Relaxed structures: R-3m RbLaS2(10-14) on P-4m2 Si3Ge(110) [diamond structure (100)]

4 cells of RbLaS2(10-14) on 5 of Si3Ge(110), with [04-4-1] along [2-21]; the film is strained by +0.7% and −4.3% in the plane and +1.2% along its normal. The learned potential PET-MAD placed the film on the substrate, for up to three pairs of terminations. DFT then relaxed up to 6 Å on each side of the interface, with the rest of the substrate held and the rest of the film rigid, and the same atoms of each slab alone.

The interface (45 Ge, 20 H, 24 La, 24 Rb, 48 S and 135 Si atoms), relaxed in r2SCAN+rVV10:
296
Lattice="-10.9406 5.496 0 -5.4703 -10.9919 0 0 0 57.6" pbc="T T F"
H -6.041 -8.744 7.196
H -13.23 -4.947 7.202
H -7.76 -4.947 7.202
H -11.511 -3.248 7.196
H -6.041 -3.248 7.196
H -13.23 0.549 7.202
H -7.76 0.549 7.202
H -2.289 0.549 7.202
H -11.511 2.248 7.196
H -6.041 2.248 7.196
Si -6.902 -9.588 8.069
Si -12.373 -4.092 8.069
Si -6.902 -4.092 8.069
Si -12.373 1.404 8.069
Si -6.902 1.404 8.069
H -10.165 -6.224 8.448
H -4.695 -6.224 8.448
H -10.165 -0.728 8.448
H -4.695 -0.728 8.448
H -10.165 4.768 8.448
H -8.977 -7.43 8.582
H -14.447 -1.934 8.582
H -8.977 -1.934 8.582
H -3.507 -1.934 8.582
H -8.977 3.562 8.582
Ge -5.541 -10.918 9.431
Ge -11.011 -5.422 9.431
Ge -5.541 -5.422 9.431
Ge -11.011 0.074 9.431
Ge -5.541 0.074 9.431
Si -8.165 -8.279 9.488
Si -13.635 -2.783 9.488
Si -8.165 -2.783 9.488
Si -2.695 -2.783 9.488
Si -8.165 2.713 9.488
Si -12.286 -6.89 10.803
Si -6.815 -6.89 10.803
Si -15.063 -4.094 10.803
Si -9.592 -4.094 10.803
Si -4.122 -4.094 10.803
Si -12.286 -1.394 10.803
Si -6.815 -1.394 10.803
Si -1.345 -1.394 10.803
Si -9.592 1.402 10.803
Si -4.122 1.402 10.803
Si -10.934 -8.237 12.183
Si -5.463 -8.237 12.183
Ge -13.682 -5.499 12.167
Ge -8.211 -5.499 12.167
Ge -2.741 -5.499 12.167
Si -10.934 -2.741 12.183
Si -5.463 -2.741 12.183
Ge -8.211 -0.003 12.167
Ge -2.741 -0.003 12.167
Si -10.934 2.755 12.183
Si -6.842 -9.584 13.537
Si -9.567 -6.902 13.547
Si -4.097 -6.902 13.547
Si -12.312 -4.088 13.537
Si -6.842 -4.088 13.537
Si -9.567 -1.406 13.547
Si -4.097 -1.406 13.547
Si -12.312 1.408 13.537
Si -6.842 1.408 13.537
Si -9.567 4.09 13.547
Si -8.205 -8.244 14.911
Ge -10.941 -5.496 14.911
Ge -5.47 -5.496 14.911
Si -13.676 -2.748 14.911
Si -8.205 -2.748 14.911
Si -2.735 -2.748 14.911
Ge -10.941 0 14.911
Ge -5.47 0 14.911
Ge 0 0 14.911
Si -8.205 2.748 14.911
Si -12.308 -6.897 16.278
Si -6.838 -6.897 16.278
Si -15.043 -4.095 16.278
Si -9.573 -4.095 16.278
Si -4.103 -4.095 16.278
Si -12.308 -1.401 16.278
Si -6.838 -1.401 16.278
Si -1.368 -1.401 16.278
Si -9.573 1.401 16.278
Si -4.103 1.401 16.278
Si -5.47 -8.244 17.646
Ge -13.676 -5.496 17.646
Ge -8.205 -5.496 17.646
Ge -2.735 -5.496 17.646
Si -10.941 -2.748 17.646
Si -5.47 -2.748 17.646
Ge -8.205 0 17.646
Ge -2.735 0 17.646
Si -10.941 2.748 17.646
Si -5.47 2.748 17.646
Si -6.838 -9.591 19.014
Si -9.573 -6.897 19.014
Si -4.103 -6.897 19.014
Si -12.308 -4.095 19.014
Si -6.838 -4.095 19.014
Si -9.573 -1.401 19.014
Si -4.103 -1.401 19.014
Si -12.308 1.401 19.014
Si -6.838 1.401 19.014
Si -9.573 4.095 19.014
Si -8.205 -8.244 20.381
Ge -10.941 -5.496 20.381
Ge -5.47 -5.496 20.381
Si -13.676 -2.748 20.381
Si -8.205 -2.748 20.381
Si -2.735 -2.748 20.381
Ge -10.941 0 20.381
Ge -5.47 0 20.381
Ge 0 0 20.381
Si -8.205 2.748 20.381
Si -12.308 -6.897 21.749
Si -6.838 -6.897 21.749
Si -15.043 -4.095 21.749
Si -9.573 -4.095 21.749
Si -4.103 -4.095 21.749
Si -12.308 -1.401 21.749
Si -6.838 -1.401 21.749
Si -1.368 -1.401 21.749
Si -9.573 1.401 21.749
Si -4.103 1.401 21.749
Si -5.47 -8.244 23.116
Ge -13.676 -5.496 23.116
Ge -8.205 -5.496 23.116
Ge -2.735 -5.496 23.116
Si -10.941 -2.748 23.116
Si -5.47 -2.748 23.116
Ge -8.205 0 23.116
Ge -2.735 0 23.116
Si -10.941 2.748 23.116
Si -5.47 2.748 23.116
Si -6.838 -9.591 24.484
Si -9.573 -6.897 24.484
Si -4.103 -6.897 24.484
Si -12.308 -4.095 24.484
Si -6.838 -4.095 24.484
Si -9.573 -1.401 24.484
Si -4.103 -1.401 24.484
Si -12.308 1.401 24.484
Si -6.838 1.401 24.484
Si -9.573 4.095 24.484
Si -8.205 -8.244 25.852
Ge -10.941 -5.496 25.852
Ge -5.47 -5.496 25.852
Si -13.676 -2.748 25.852
Si -8.205 -2.748 25.852
Si -2.735 -2.748 25.852
Ge -10.941 0 25.852
Ge -5.47 0 25.852
Ge 0 0 25.852
Si -8.205 2.748 25.852
Si -4.099 -4.084 27.149
Si -6.873 -6.864 27.247
Si -12.368 -6.802 27.175
Si -15.072 -4.063 27.183
Si -9.603 -4.085 27.239
Si -6.816 -1.422 27.246
Si -4.052 1.328 27.202
Si -9.533 1.379 27.227
Si -12.282 -1.441 27.303
Si -1.385 -1.42 27.258
Si -10.934 -8.202 28.322
Ge -2.757 -5.423 28.53
Si -5.535 -8.284 28.561
Ge -8.228 -5.428 28.646
Ge -13.679 -5.342 28.62
Si -5.428 -2.819 28.566
Ge -8.19 -0.043 28.637
Si -10.912 2.714 28.583
Ge -2.782 -0.094 28.733
Si -10.878 -2.791 28.765
Si -9.688 -6.93 29.808
Si -6.785 1.557 29.75
Si -4.175 -6.879 29.851
Si -9.706 4.277 29.866
Si -6.853 -9.637 30.029
Si -6.806 -4.04 30.007
Si -12.166 1.257 29.962
Si -4.095 -1.685 30.135
Si -9.457 -1.434 30.12
Si -12.411 -3.98 30.262
Si -7.916 3.237 30.897
Si -8.555 -8.458 31.177
Ge -11.466 -6.088 31.22
Si -13.192 -1.776 31.186
Ge -5.737 -5.745 31.343
Ge -16.206 -5.275 31.423
Si -2.608 -3.033 31.419
Si -7.748 -2.474 31.473
Ge -11.182 -0.358 31.45
Ge -5.224 1.238 31.573
Si -5.696 -1.133 31.814
Si -3.594 -5.334 32.442
Si -8.066 -6.509 32.479
Si -0.918 -1.583 32.465
Si -6.495 2.979 32.691
Rb -8.361 -0.112 33.821
Rb -5.156 -8.435 33.918
S -5.131 -1.782 33.866
La -6.875 -4.131 34.133
S -1.329 -0.406 34.425
La -9.501 4.045 34.387
La -10.745 -5.45 34.519
S -13.365 -4.612 34.465
S -4.032 -5.38 34.638
La -2.41 -2.982 34.637
Rb -12.099 -1.541 34.622
Rb -3.966 1.21 34.646
S -7.946 -6.903 34.72
S -9.354 -3.124 34.698
S -6.769 2.833 34.825
S -10.786 1.49 34.982
S -6.6 -4.259 37.213
S -10.71 -5.65 37.428
S -9.38 4.03 37.377
S -2.605 -2.863 37.48
Rb -5.432 -1.22 37.543
La -8.055 -6.709 37.664
La -4.013 -5.37 37.721
Rb -13.555 -3.986 37.667
Rb -1.246 0.154 37.686
La -10.801 1.541 37.735
Rb -9.417 -2.604 37.79
La -6.753 2.928 37.767
S -5.432 -7.844 37.937
S -4.085 1.787 37.929
S -12.306 -0.965 37.957
S -8.149 0.431 37.963
S -8.087 -6.738 40.608
S -3.984 -5.364 40.608
S -10.822 1.506 40.608
S -6.719 2.88 40.608
La -5.437 -7.856 40.842
Rb -10.905 -5.107 40.841
Rb -6.802 -3.733 40.841
Rb -2.7 -2.36 40.841
La -12.275 -0.986 40.842
La -8.172 0.387 40.842
La -4.069 1.762 40.842
Rb -9.537 4.511 40.841
S -13.724 -3.478 41.075
S -9.622 -2.104 41.075
S -5.519 -0.73 41.075
S -1.416 0.644 41.075
S -5.424 -7.895 43.761
S -12.261 -1.025 43.761
S -8.159 0.349 43.761
S -4.056 1.723 43.761
Rb -8.242 -6.265 43.994
Rb -4.139 -4.891 43.994
La -13.714 -3.518 43.995
La -9.611 -2.144 43.995
La -5.508 -0.77 43.995
La -1.406 0.604 43.995
Rb -10.977 1.979 43.994
Rb -6.874 3.353 43.994
S -15.164 -6.01 44.227
S -11.061 -4.636 44.227
S -6.958 -3.262 44.227
S -2.856 -1.888 44.227
S -13.707 -3.542 46.913
S -9.604 -2.168 46.913
S -5.501 -0.794 46.913
S -1.398 0.58 46.913
Rb -9.674 -8.81 47.127
Rb -5.571 -7.436 47.127
La -15.167 -6.01 47.148
La -11.064 -4.636 47.148
La -6.962 -3.262 47.148
La -2.859 -1.888 47.148
Rb -12.409 -0.566 47.127
Rb -8.306 0.808 47.127
S -12.496 -7.175 47.31
S -8.393 -5.801 47.31
S -4.291 -4.427 47.31
S -11.129 2.442 47.31
S -15.119 -6.136 50.02
S -11.016 -4.762 50.02
S -6.914 -3.388 50.02
S -2.811 -2.014 50.02
La -12.454 -7.312 50.1
La -8.351 -5.938 50.1
La -4.249 -4.564 50.1
La -11.086 2.306 50.1
Rb -7.004 -9.973 50.416
S -9.84 -8.298 50.426
S -5.737 -6.924 50.426
Rb -13.842 -3.103 50.416
Rb -9.739 -1.729 50.416
Rb -5.636 -0.355 50.416
S -12.575 -0.054 50.426
S -8.473 1.32 50.426

The strained slab of R-3m RbLaS2(10-14) alone (24 La, 24 Rb and 48 S atoms), relaxed in r2SCAN+rVV10:
96
Lattice="-10.9406 5.496 0 -5.4703 -10.9919 0 0 0 30.24" pbc="T T F"
Rb -5.32 -8.266 7.089
S -13.428 -4.45 7.105
S -9.325 -3.075 7.102
S -5.221 -1.701 7.105
Rb -12.159 -1.398 7.099
S -1.119 -0.328 7.103
Rb -8.054 -0.021 7.085
Rb -3.951 1.352 7.096
La -10.813 -5.449 7.425
La -6.711 -4.074 7.426
La -2.607 -2.702 7.425
La -9.445 4.168 7.425
S -8.146 -6.611 7.496
S -4.044 -5.237 7.496
S -10.88 1.632 7.495
S -6.778 3.007 7.495
S -10.768 -5.588 10.221
S -6.666 -4.213 10.222
S -2.562 -2.841 10.221
S -9.4 4.029 10.221
La -8.103 -6.742 10.387
La -4.001 -5.369 10.387
Rb -13.589 -3.95 10.42
Rb -9.486 -2.574 10.416
Rb -5.381 -1.201 10.422
Rb -1.279 0.173 10.418
La -10.838 1.5 10.386
La -6.735 2.875 10.386
S -5.458 -7.838 10.621
S -12.296 -0.969 10.621
S -8.192 0.406 10.621
S -4.09 1.78 10.621
S -8.103 -6.741 13.311
S -4 -5.367 13.311
S -10.838 1.503 13.311
S -6.735 2.877 13.311
La -5.453 -7.86 13.545
Rb -10.921 -5.111 13.544
Rb -6.818 -3.737 13.544
Rb -2.716 -2.363 13.544
La -12.29 -0.99 13.545
La -8.188 0.384 13.545
La -4.085 1.758 13.545
Rb -9.553 4.507 13.544
S -13.74 -3.482 13.777
S -9.637 -2.108 13.777
S -5.535 -0.734 13.777
S -1.432 0.64 13.777
S -5.44 -7.899 16.463
S -12.277 -1.029 16.463
S -8.175 0.346 16.463
S -4.072 1.72 16.463
Rb -8.258 -6.268 16.696
Rb -4.155 -4.894 16.696
La -13.73 -3.521 16.697
La -9.627 -2.147 16.697
La -5.524 -0.773 16.697
La -1.422 0.601 16.697
Rb -10.993 1.976 16.696
Rb -6.89 3.35 16.696
S -15.18 -6.013 16.93
S -11.077 -4.639 16.93
S -6.974 -3.265 16.93
S -2.872 -1.891 16.93
S -13.722 -3.545 19.615
S -9.62 -2.171 19.615
S -5.517 -0.797 19.615
S -1.414 0.577 19.615
Rb -9.69 -8.813 19.83
Rb -5.587 -7.439 19.83
Rb -12.425 -0.569 19.83
Rb -8.322 0.805 19.83
La -15.183 -6.013 19.85
La -11.08 -4.639 19.85
La -6.977 -3.265 19.85
La -2.875 -1.891 19.85
S -12.512 -7.179 20.012
S -8.409 -5.805 20.012
S -4.307 -4.431 20.012
S -11.145 2.439 20.012
S -11.032 -4.765 22.723
S -6.93 -3.391 22.723
S -2.827 -2.017 22.723
S -9.665 4.853 22.723
La -12.47 -7.315 22.803
La -8.367 -5.941 22.803
La -4.264 -4.567 22.803
La -11.102 2.303 22.803
Rb -7.02 -9.976 23.118
S -9.856 -8.302 23.129
S -5.753 -6.928 23.129
Rb -13.858 -3.106 23.118
Rb -9.755 -1.732 23.118
Rb -5.652 -0.358 23.118
S -12.591 -0.058 23.129
S -8.489 1.316 23.129
